Relaxed structures from a DFT study of atomic Cu adsorbed on Al-terminated θ-CuAl2(001) precovered with 6.8 CH3 per nm²

They can include metastable forms and reference structures, such as a clean host or a free molecule. Learned potentials proposed many of the starting structures, and made any amorphous part.

A slab (Al64C10Cu25H30), relaxed in rev-vdW-DF2 with the first 48 atoms held:
129
Lattice="12.0884 0 0 0 12.0884 0 0 0 22.5" pbc="T T F"
Al 3.979 0.957 6
Al 10.023 0.957 6
Al 0.957 2.065 6
Al 7.001 2.065 6
Al 5.088 3.979 6
Al 11.132 3.979 6
Al 2.065 5.088 6
Al 8.11 5.088 6
Al 3.979 7.001 6
Al 10.023 7.001 6
Al 0.957 8.11 6
Al 7.001 8.11 6
Al 5.088 10.023 6
Al 11.132 10.023 6
Al 2.065 11.132 6
Al 8.11 11.132 6
Cu 0 0 7.218
Cu 6.044 0 7.218
Cu 3.022 3.022 7.218
Cu 9.066 3.022 7.218
Cu 0 6.044 7.218
Cu 6.044 6.044 7.218
Cu 3.022 9.066 7.218
Cu 9.066 9.066 7.218
Al 2.065 0.957 8.435
Al 8.11 0.957 8.435
Al 5.088 2.065 8.435
Al 11.132 2.065 8.435
Al 0.957 3.979 8.435
Al 7.001 3.979 8.435
Al 3.979 5.088 8.435
Al 10.023 5.088 8.435
Al 2.065 7.001 8.435
Al 8.11 7.001 8.435
Al 5.088 8.11 8.435
Al 11.132 8.11 8.435
Al 0.957 10.023 8.435
Al 7.001 10.023 8.435
Al 3.979 11.132 8.435
Al 10.023 11.132 8.435
Cu 0 0 9.653
Cu 6.044 0 9.653
Cu 3.022 3.022 9.653
Cu 9.066 3.022 9.653
Cu 0 6.044 9.653
Cu 6.044 6.044 9.653
Cu 3.022 9.066 9.653
Cu 9.066 9.066 9.653
Al 6.968 8.134 10.592
Al 0.911 2.105 10.748
Al 3.945 6.978 10.664
Al 10.031 1.014 10.844
Al 5.109 3.965 10.771
Al 2.064 5.107 10.85
Al 10.026 6.998 10.837
Al 0.946 8.065 10.819
Al 11.123 9.979 10.752
Al 8.104 11.164 10.776
Al 3.962 0.932 10.883
Al 7.058 2.021 10.87
Al 11.06 4.03 10.907
Al 8.089 5.039 10.865
Al 5.011 10.062 10.899
Al 2.07 11.153 10.885
Cu 12.073 0.031 12.105
Cu 3.03 3.054 12.084
Cu 6.001 6.001 12.141
Cu 2.91 9.043 12.135
Cu 8.952 9.1 12.149
Cu 12.08 6.07 12.201
Cu 9.067 3.014 12.262
Cu 6.064 12.029 12.264
Al 5.284 2.28 12.933
Al 8.288 6.803 12.937
Cu 6.458 8.581 12.857
Al 9.872 11.341 12.921
Al 0.802 3.816 12.971
Al 0.65 9.893 12.957
Al 1.799 1.227 13.297
Al 4.369 7.419 13.303
Al 10.991 1.852 13.607
Al 7.186 4.244 13.625
Al 4.117 4.721 13.619
Al 10.237 4.902 13.612
Al 1.62 7.359 13.643
Al 10.82 7.973 13.561
Al 4.716 10.2 13.649
Al 7.867 1.243 13.658
Al 7.571 10.479 13.924
C 2.352 1.018 15.183
H 3.443 0.927 15.278
C 11.008 1.307 15.54
C 7.152 4.83 15.546
C 10.452 8.15 15.519
C 4.151 10.369 15.545
H 11.281 0.242 15.625
C 7.543 1.485 15.626
C 3.752 4.453 15.568
C 10.638 4.69 15.567
H 6.793 5.872 15.594
C 1.704 7.333 15.646
H 1.882 0.164 15.688
H 2.047 1.938 15.707
H 2.663 4.494 15.737
H 3.058 10.335 15.653
H 11.722 4.654 15.76
H 9.433 7.837 15.79
H 10.556 9.217 15.78
H 6.465 1.455 15.853
H 4.111 3.474 15.921
C 7.642 10.227 15.9
H 7.939 2.438 16.001
H 10.196 3.776 15.986
H 8.131 4.788 16.039
H 2.745 7.243 15.993
H 4.521 11.275 16.046
H 10.053 1.455 16.058
H 11.773 1.892 16.073
H 6.454 4.206 16.122
H 10.228 5.549 16.116
H 1.139 6.485 16.061
H 11.164 7.582 16.131
H 1.287 8.261 16.065
H 7.486 9.158 16.116
H 4.573 9.498 16.073
H 8.026 0.675 16.189
H 4.216 5.237 16.185
H 8.61 10.528 16.328
H 6.848 10.794 16.403

A slab (Al64C10Cu25H30), relaxed in rev-vdW-DF2 with the first 48 atoms held:
129
Lattice="12.0884 0 0 0 12.0884 0 0 0 22.5" pbc="T T F"
Al 3.979 0.957 6
Al 10.023 0.957 6
Al 0.957 2.065 6
Al 7.001 2.065 6
Al 5.088 3.979 6
Al 11.132 3.979 6
Al 2.065 5.088 6
Al 8.11 5.088 6
Al 3.979 7.001 6
Al 10.023 7.001 6
Al 0.957 8.11 6
Al 7.001 8.11 6
Al 5.088 10.023 6
Al 11.132 10.023 6
Al 2.065 11.132 6
Al 8.11 11.132 6
Cu 0 0 7.218
Cu 6.044 0 7.218
Cu 3.022 3.022 7.218
Cu 9.066 3.022 7.218
Cu 0 6.044 7.218
Cu 6.044 6.044 7.218
Cu 3.022 9.066 7.218
Cu 9.066 9.066 7.218
Al 2.065 0.957 8.435
Al 8.11 0.957 8.435
Al 5.088 2.065 8.435
Al 11.132 2.065 8.435
Al 0.957 3.979 8.435
Al 7.001 3.979 8.435
Al 3.979 5.088 8.435
Al 10.023 5.088 8.435
Al 2.065 7.001 8.435
Al 8.11 7.001 8.435
Al 5.088 8.11 8.435
Al 11.132 8.11 8.435
Al 0.957 10.023 8.435
Al 7.001 10.023 8.435
Al 3.979 11.132 8.435
Al 10.023 11.132 8.435
Cu 0 0 9.653
Cu 6.044 0 9.653
Cu 3.022 3.022 9.653
Cu 9.066 3.022 9.653
Cu 0 6.044 9.653
Cu 6.044 6.044 9.653
Cu 3.022 9.066 9.653
Cu 9.066 9.066 9.653
Al 5.121 9.995 10.553
Al 10.02 0.924 10.707
Al 2.125 5.104 10.732
Al 4.001 0.92 10.819
Al 11.163 3.936 10.788
Al 4.013 6.999 10.809
Al 7.07 8.046 10.809
Al 0.936 8.15 10.756
Al 8.113 11.112 10.778
Al 1.014 1.98 10.896
Al 6.967 2.102 10.911
Al 8.089 5.123 10.891
Al 9.98 7.006 10.892
Al 11.106 10.055 10.861
Al 2.07 11.083 10.873
Al 5.074 3.992 10.996
Cu 9.096 3.084 12.125
Cu 12.005 5.999 12.116
Cu 3.118 8.981 12.13
Cu 6.128 11.986 12.143
Cu 3.082 2.907 12.162
Cu 9.075 9.146 12.212
Cu 0.078 11.985 12.178
Cu 5.952 6.059 12.254
Cu 5.8 9.278 12.682
Al 8.43 0.798 12.913
Al 2.092 6.822 12.929
Al 11.15 1.946 13.042
Al 1.004 3.899 12.974
Al 11.387 8.257 12.986
Al 3.909 11.134 12.957
Al 7.115 4.076 13.258
Al 4.751 1.56 13.5
Al 7.478 7.641 13.535
Al 1.921 1.011 13.563
Al 10.548 4.548 13.609
Al 3.931 4.819 13.562
Al 1.271 10.082 13.567
Al 10.385 10.908 13.635
Al 4.5 7.6 13.883
Al 7.477 10.579 13.891
C 7.153 3.798 15.223
C 8.214 7.279 15.334
H 8.748 6.326 15.382
C 5.075 1.3 15.457
C 1.488 1.447 15.479
H 7.863 2.997 15.484
C 3.674 4.562 15.533
C 1.803 10.044 15.503
C 10.658 4.813 15.583
H 8.931 8.07 15.602
H 2.884 9.871 15.603
C 10.565 10.916 15.627
H 4.617 0.34 15.741
H 6.152 1.226 15.657
H 1.426 2.53 15.664
H 6.182 3.559 15.665
H 7.502 4.735 15.682
H 0.523 1.008 15.777
H 3.344 3.542 15.762
H 2.871 5.25 15.846
H 10.872 5.862 15.838
H 11.506 4.203 15.936
C 4.505 7.718 15.87
C 7.263 10.69 15.866
H 1.283 9.204 15.993
H 11.603 11.051 15.95
H 9.969 11.745 16.039
H 2.266 1.042 16.146
H 4.653 2.079 16.103
H 9.765 4.491 16.136
H 4.556 4.79 16.147
H 7.414 7.265 16.089
H 10.195 9.982 16.076
H 6.187 10.637 16.093
H 1.561 10.96 16.056
H 4.866 8.711 16.178
H 5.182 6.966 16.299
H 3.507 7.56 16.304
H 7.655 11.625 16.289
H 7.758 9.851 16.375

A slab (Al64C10Cu25H30), relaxed in rev-vdW-DF2 with the first 48 atoms held:
129
Lattice="12.0884 0 0 0 12.0884 0 0 0 22.5" pbc="T T F"
Al 3.979 0.957 6
Al 10.023 0.957 6
Al 0.957 2.065 6
Al 7.001 2.065 6
Al 5.088 3.979 6
Al 11.132 3.979 6
Al 2.065 5.088 6
Al 8.11 5.088 6
Al 3.979 7.001 6
Al 10.023 7.001 6
Al 0.957 8.11 6
Al 7.001 8.11 6
Al 5.088 10.023 6
Al 11.132 10.023 6
Al 2.065 11.132 6
Al 8.11 11.132 6
Cu 0 0 7.218
Cu 6.044 0 7.218
Cu 3.022 3.022 7.218
Cu 9.066 3.022 7.218
Cu 0 6.044 7.218
Cu 6.044 6.044 7.218
Cu 3.022 9.066 7.218
Cu 9.066 9.066 7.218
Al 2.065 0.957 8.435
Al 8.11 0.957 8.435
Al 5.088 2.065 8.435
Al 11.132 2.065 8.435
Al 0.957 3.979 8.435
Al 7.001 3.979 8.435
Al 3.979 5.088 8.435
Al 10.023 5.088 8.435
Al 2.065 7.001 8.435
Al 8.11 7.001 8.435
Al 5.088 8.11 8.435
Al 11.132 8.11 8.435
Al 0.957 10.023 8.435
Al 7.001 10.023 8.435
Al 3.979 11.132 8.435
Al 10.023 11.132 8.435
Cu 0 0 9.653
Cu 6.044 0 9.653
Cu 3.022 3.022 9.653
Cu 9.066 3.022 9.653
Cu 0 6.044 9.653
Cu 6.044 6.044 9.653
Cu 3.022 9.066 9.653
Cu 9.066 9.066 9.653
Al 6.994 8.176 10.598
Al 2.07 5.083 10.747
Al 8.155 11.196 10.701
Al 10.056 0.995 10.827
Al 6.993 2.08 10.798
Al 11.152 3.941 10.849
Al 5.046 3.999 10.82
Al 9.931 6.924 10.77
Al 3.992 7.008 10.825
Al 0.974 8.112 10.831
Al 11.187 9.989 10.805
Al 5.044 10.089 10.815
Al 3.931 0.921 10.857
Al 0.921 2.069 10.873
Al 7.945 4.983 10.944
Al 2.076 11.097 10.892
Cu 6.026 0.028 12.12
Cu 2.982 2.992 12.097
Cu 11.961 6.09 12.112
Cu 9.181 8.991 12.091
Cu 12.049 12.05 12.12
Cu 9 2.911 12.21
Cu 3.137 8.981 12.226
Cu 5.81 5.93 12.311
Cu 5.753 8.466 12.616
Al 5.291 2.247 12.915
Al 2.095 6.705 12.923
Al 9.814 11.21 12.941
Al 9.819 5.075 12.958
Al 7.902 7.023 12.985
Al 2.025 0.9 13.12
Al 0.932 9.912 13.087
Al 0.999 4.063 13.182
Al 7.33 10.24 13.176
Al 10.708 1.614 13.522
Al 7.819 1.045 13.626
Al 7.14 4.141 13.645
Al 10.524 7.557 13.645
Al 4.642 10.5 13.625
Al 4.041 4.58 13.693
Al 4.323 7.311 14.108
C 2.399 0.922 15.061
C 0.502 4.247 15.116
C 0.838 9.656 15.051
H 11.5 4.328 15.246
H 3.473 0.926 15.282
H 1.998 1.881 15.418
H 0.935 5.213 15.429
H 0.864 8.604 15.363
H 1.759 10.128 15.428
C 10.902 1.53 15.507
H 12.066 10.15 15.527
H 1.922 0.114 15.63
C 7.503 1.124 15.604
C 7.558 4.558 15.564
C 10.458 7.66 15.634
C 4.705 10.811 15.59
C 4.055 4.135 15.653
H 11.955 1.448 15.805
H 4.181 3.054 15.811
H 0.869 3.471 15.799
H 8.63 4.438 15.792
H 7.277 5.594 15.814
H 5.096 11.813 15.811
H 10.38 0.629 15.861
H 6.485 1.457 15.858
H 7.646 0.117 16.029
H 10.462 2.4 16.015
H 9.579 7.086 15.97
H 10.351 8.692 15.998
H 5.409 10.078 16.012
H 8.209 1.801 16.102
H 3.102 4.433 16.117
H 11.346 7.217 16.108
C 4.304 7.496 16.081
H 3.744 10.697 16.108
H 6.997 3.885 16.229
H 4.866 4.651 16.183
H 3.739 8.395 16.363
H 5.323 7.592 16.489
H 3.823 6.629 16.552

A slab (Al64C10Cu25H30), relaxed in rev-vdW-DF2 with the first 48 atoms held:
129
Lattice="12.0884 0 0 0 12.0884 0 0 0 22.5" pbc="T T F"
Al 3.979 0.957 6
Al 10.023 0.957 6
Al 0.957 2.065 6
Al 7.001 2.065 6
Al 5.088 3.979 6
Al 11.132 3.979 6
Al 2.065 5.088 6
Al 8.11 5.088 6
Al 3.979 7.001 6
Al 10.023 7.001 6
Al 0.957 8.11 6
Al 7.001 8.11 6
Al 5.088 10.023 6
Al 11.132 10.023 6
Al 2.065 11.132 6
Al 8.11 11.132 6
Cu 0 0 7.218
Cu 6.044 0 7.218
Cu 3.022 3.022 7.218
Cu 9.066 3.022 7.218
Cu 0 6.044 7.218
Cu 6.044 6.044 7.218
Cu 3.022 9.066 7.218
Cu 9.066 9.066 7.218
Al 2.065 0.957 8.435
Al 8.11 0.957 8.435
Al 5.088 2.065 8.435
Al 11.132 2.065 8.435
Al 0.957 3.979 8.435
Al 7.001 3.979 8.435
Al 3.979 5.088 8.435
Al 10.023 5.088 8.435
Al 2.065 7.001 8.435
Al 8.11 7.001 8.435
Al 5.088 8.11 8.435
Al 11.132 8.11 8.435
Al 0.957 10.023 8.435
Al 7.001 10.023 8.435
Al 3.979 11.132 8.435
Al 10.023 11.132 8.435
Cu 0 0 9.653
Cu 6.044 0 9.653
Cu 3.022 3.022 9.653
Cu 9.066 3.022 9.653
Cu 0 6.044 9.653
Cu 6.044 6.044 9.653
Cu 3.022 9.066 9.653
Cu 9.066 9.066 9.653
Al 5.119 10.008 10.607
Al 7.068 8.075 10.741
Al 0.878 8.209 10.711
Al 8.147 11.17 10.745
Al 3.973 0.935 10.814
Al 10.084 1.004 10.802
Al 6.969 2.091 10.844
Al 5.115 3.948 10.838
Al 2.051 5.052 10.816
Al 8.054 5.09 10.824
Al 3.997 6.999 10.81
Al 9.98 7.028 10.759
Al 11.154 3.919 10.898
Al 11.074 10.113 10.903
Al 2.054 11.102 10.934
Al 0.969 2.035 11
Cu 8.999 3.105 12.121
Cu 12.06 6.026 12.083
Cu 3.148 9.021 12.144
Cu 6.126 12.019 12.107
Cu 3.025 2.967 12.176
Cu 6.041 6.192 12.247
Cu 9.006 9.198 12.22
Cu 0.047 12.062 12.236
Cu 5.944 9.068 12.656
Al 8.337 0.836 12.903
Al 3.918 5.109 12.975
Al 9.853 5.478 12.961
Al 1.991 7.038 12.971
Al 11.308 8.267 12.976
Al 3.99 11.13 13.004
Al 10.933 1.913 13.338
Al 4.772 1.637 13.394
Al 1.977 1.011 13.543
Al 1.243 4.305 13.462
Al 7.443 4.566 13.55
Al 1.242 10.073 13.564
Al 10.301 10.955 13.634
Al 7.809 7.496 13.674
Al 4.523 7.597 13.941
Al 7.372 10.618 13.887
C 5.152 1.847 15.325
C 10.616 2.37 15.262
H 10.36 3.438 15.35
C 1.157 4.637 15.435
C 1.849 1.191 15.531
H 6.225 1.869 15.546
C 7.263 4.281 15.506
C 1.707 9.937 15.51
H 9.736 1.791 15.588
H 0.754 5.651 15.595
C 8.225 7.638 15.627
C 10.509 10.864 15.625
H 2.781 10.095 15.699
H 4.727 0.968 15.831
H 4.682 2.744 15.753
H 7.681 3.315 15.819
H 8.741 8.589 15.823
H 1.46 8.91 15.829
C 6.965 10.902 15.816
H 0.871 0.874 15.916
H 11.442 2.147 15.945
H 2.047 2.213 15.881
H 6.226 4.348 15.862
H 2.167 4.6 15.872
H 8.915 6.831 15.915
C 4.438 7.495 15.921
H 5.868 10.888 15.924
H 2.605 0.53 15.978
H 0.52 3.932 15.981
H 7.842 5.07 16.004
H 10.816 9.869 15.98
H 11.265 11.589 15.957
H 1.143 10.629 16.146
H 9.562 11.126 16.119
H 7.325 11.875 16.183
H 5.073 6.667 16.274
H 3.413 7.314 16.278
H 7.34 7.588 16.277
H 4.805 8.426 16.379
H 7.373 10.114 16.464

A slab (Al64C10Cu25H30), relaxed in rev-vdW-DF2 with the first 48 atoms held:
129
Lattice="12.0884 0 0 0 12.0884 0 0 0 22.5" pbc="T T F"
Al 3.979 0.957 6
Al 10.023 0.957 6
Al 0.957 2.065 6
Al 7.001 2.065 6
Al 5.088 3.979 6
Al 11.132 3.979 6
Al 2.065 5.088 6
Al 8.11 5.088 6
Al 3.979 7.001 6
Al 10.023 7.001 6
Al 0.957 8.11 6
Al 7.001 8.11 6
Al 5.088 10.023 6
Al 11.132 10.023 6
Al 2.065 11.132 6
Al 8.11 11.132 6
Cu 0 0 7.218
Cu 6.044 0 7.218
Cu 3.022 3.022 7.218
Cu 9.066 3.022 7.218
Cu 0 6.044 7.218
Cu 6.044 6.044 7.218
Cu 3.022 9.066 7.218
Cu 9.066 9.066 7.218
Al 2.065 0.957 8.435
Al 8.11 0.957 8.435
Al 5.088 2.065 8.435
Al 11.132 2.065 8.435
Al 0.957 3.979 8.435
Al 7.001 3.979 8.435
Al 3.979 5.088 8.435
Al 10.023 5.088 8.435
Al 2.065 7.001 8.435
Al 8.11 7.001 8.435
Al 5.088 8.11 8.435
Al 11.132 8.11 8.435
Al 0.957 10.023 8.435
Al 7.001 10.023 8.435
Al 3.979 11.132 8.435
Al 10.023 11.132 8.435
Cu 0 0 9.653
Cu 6.044 0 9.653
Cu 3.022 3.022 9.653
Cu 9.066 3.022 9.653
Cu 0 6.044 9.653
Cu 6.044 6.044 9.653
Cu 3.022 9.066 9.653
Cu 9.066 9.066 9.653
Al 5.096 10.014 10.579
Al 0.931 8.138 10.725
Al 6.964 2.101 10.814
Al 11.156 3.941 10.792
Al 5.103 3.962 10.845
Al 3.939 6.959 10.768
Al 7.034 8.086 10.792
Al 11.152 10.027 10.757
Al 8.151 11.154 10.775
Al 3.981 0.937 10.851
Al 10.112 1.015 10.873
Al 0.977 2.053 10.939
Al 1.995 4.995 10.877
Al 8.112 5.126 10.881
Al 9.989 6.988 10.895
Al 2.046 11.11 10.893
Cu 9.091 3.058 12.116
Cu 12.024 5.987 12.105
Cu 3.083 9 12.144
Cu 6.088 11.982 12.148
Cu 0.066 0.018 12.191
Cu 3.026 2.942 12.208
Cu 6.005 6.142 12.172
Cu 9.022 9.066 12.167
Cu 5.774 9.308 12.724
Al 8.21 0.935 12.934
Al 3.853 5.117 12.971
Al 1.94 7.001 13.007
Al 11.329 8.293 12.963
Al 3.864 11.138 12.973
Al 7.028 4.028 13.131
Al 10.107 11.109 13.055
Al 10.415 4.673 13.429
Al 4.694 1.544 13.525
Al 1.887 1.059 13.576
Al 11.016 1.912 13.553
Al 1.102 4.076 13.555
Al 7.443 7.672 13.591
Al 1.164 10.143 13.556
Al 4.463 7.614 13.911
Al 7.492 10.604 13.905
C 6.648 4.043 15.078
H 5.58 3.936 15.315
C 10.16 5.111 15.346
H 6.95 5.046 15.409
C 5.042 1.386 15.485
C 10.429 1.618 15.466
C 1.499 4.631 15.46
H 10.284 6.185 15.543
C 7.915 7.553 15.52
C 1.369 10.02 15.543
C 1.762 1.222 15.571
H 9.37 1.895 15.593
H 1.199 5.677 15.642
H 6.114 1.451 15.711
H 7.211 3.299 15.657
H 2.567 4.541 15.719
H 9.189 4.785 15.74
H 8.884 8.043 15.698
H 4.696 0.39 15.802
H 10.546 0.576 15.804
H 1.195 8.968 15.825
H 2.128 2.192 15.927
H 10.94 4.579 15.908
H 7.973 6.544 15.94
C 4.329 7.578 15.895
H 2.36 10.311 15.922
C 7.576 10.871 15.877
H 2.406 0.445 16.004
H 0.748 1.069 15.96
H 4.511 2.137 16.087
H 11.014 2.26 16.143
H 7.149 8.108 16.082
H 0.612 10.633 16.057
H 7.7 11.935 16.127
H 0.933 4.001 16.164
H 3.296 7.393 16.226
H 4.965 6.781 16.314
H 4.66 8.538 16.322
H 8.425 10.324 16.313
H 6.653 10.512 16.36

A slab (Al64C10Cu24H30), relaxed in rev-vdW-DF2 with the first 48 atoms held:
128
Lattice="12.0884 0 0 0 12.0884 0 0 0 22.5" pbc="T T F"
Al 3.979 0.957 6
Al 10.023 0.957 6
Al 0.957 2.065 6
Al 7.001 2.065 6
Al 5.088 3.979 6
Al 11.132 3.979 6
Al 2.065 5.088 6
Al 8.11 5.088 6
Al 3.979 7.001 6
Al 10.023 7.001 6
Al 0.957 8.11 6
Al 7.001 8.11 6
Al 5.088 10.023 6
Al 11.132 10.023 6
Al 2.065 11.132 6
Al 8.11 11.132 6
Cu 0 0 7.218
Cu 6.044 0 7.218
Cu 3.022 3.022 7.218
Cu 9.066 3.022 7.218
Cu 0 6.044 7.218
Cu 6.044 6.044 7.218
Cu 3.022 9.066 7.218
Cu 9.066 9.066 7.218
Al 2.065 0.957 8.435
Al 8.11 0.957 8.435
Al 5.088 2.065 8.435
Al 11.132 2.065 8.435
Al 0.957 3.979 8.435
Al 7.001 3.979 8.435
Al 3.979 5.088 8.435
Al 10.023 5.088 8.435
Al 2.065 7.001 8.435
Al 8.11 7.001 8.435
Al 5.088 8.11 8.435
Al 11.132 8.11 8.435
Al 0.957 10.023 8.435
Al 7.001 10.023 8.435
Al 3.979 11.132 8.435
Al 10.023 11.132 8.435
Cu 0 0 9.653
Cu 6.044 0 9.653
Cu 3.022 3.022 9.653
Cu 9.066 3.022 9.653
Cu 0 6.044 9.653
Cu 6.044 6.044 9.653
Cu 3.022 9.066 9.653
Cu 9.066 9.066 9.653
Al 9.999 0.904 10.708
Al 0.93 8.15 10.737
Al 3.994 0.941 10.802
Al 11.17 3.93 10.786
Al 2.128 5.114 10.752
Al 4.014 7.016 10.817
Al 5.139 9.98 10.816
Al 11.109 10.048 10.85
Al 2.054 11.101 10.825
Al 8.083 11.099 10.792
Al 1.015 1.981 10.892
Al 6.967 2.106 10.879
Al 8.101 5.113 10.875
Al 9.992 7.002 10.877
Al 7.004 8.111 10.88
Al 5.067 3.997 10.974
Cu 9.105 3.063 12.105
Cu 12.003 5.988 12.116
Cu 3.044 9.033 12.091
Cu 9.093 9.11 12.146
Cu 6.07 12.064 12.113
Cu 3.081 2.929 12.172
Cu 5.988 6.042 12.184
Cu 0.066 11.976 12.176
Al 8.406 0.814 12.93
Al 2.059 6.864 12.949
Al 3.81 11.206 12.912
Al 11.155 1.949 13.008
Al 0.986 3.891 12.963
Al 11.415 8.265 12.974
Al 7.045 3.973 13.172
Al 8.08 7.039 13.158
Al 4.712 1.562 13.548
Al 3.917 4.882 13.531
Al 4.596 7.655 13.508
Al 7.453 10.439 13.48
Al 1.871 1.053 13.574
Al 10.524 4.545 13.612
Al 1.25 10.095 13.597
Al 10.339 10.918 13.601
C 7.051 3.679 15.138
C 8.464 7.066 15.105
H 9.327 7.716 15.316
H 7.747 2.866 15.401
C 7.031 10.437 15.422
C 4.969 1.245 15.51
C 1.461 1.467 15.498
C 3.761 4.698 15.52
C 4.73 7.928 15.471
C 1.77 10.071 15.536
H 6.079 3.466 15.586
H 7.42 4.611 15.591
C 10.655 4.642 15.602
H 8.636 6.1 15.586
H 7.577 7.517 15.575
H 5.973 10.67 15.591
C 10.427 10.826 15.597
H 6.037 1.116 15.733
H 1.507 2.546 15.709
H 2.864 10.048 15.653
H 4.457 0.305 15.767
H 0.454 1.114 15.776
H 3.554 3.667 15.834
H 2.9 5.317 15.825
H 4.931 8.964 15.763
H 11.489 3.996 15.916
H 10.872 5.666 15.94
H 5.504 7.285 15.914
H 3.762 7.637 15.906
H 7.281 9.508 15.949
H 7.621 11.25 15.871
H 1.368 9.149 15.989
H 9.784 10.017 15.974
H 11.437 10.664 15.99
H 10.046 11.775 16.012
H 9.748 4.289 16.115
H 4.639 5.063 16.072
H 1.39 10.925 16.11
H 2.188 0.969 16.158
H 4.571 2.029 16.166
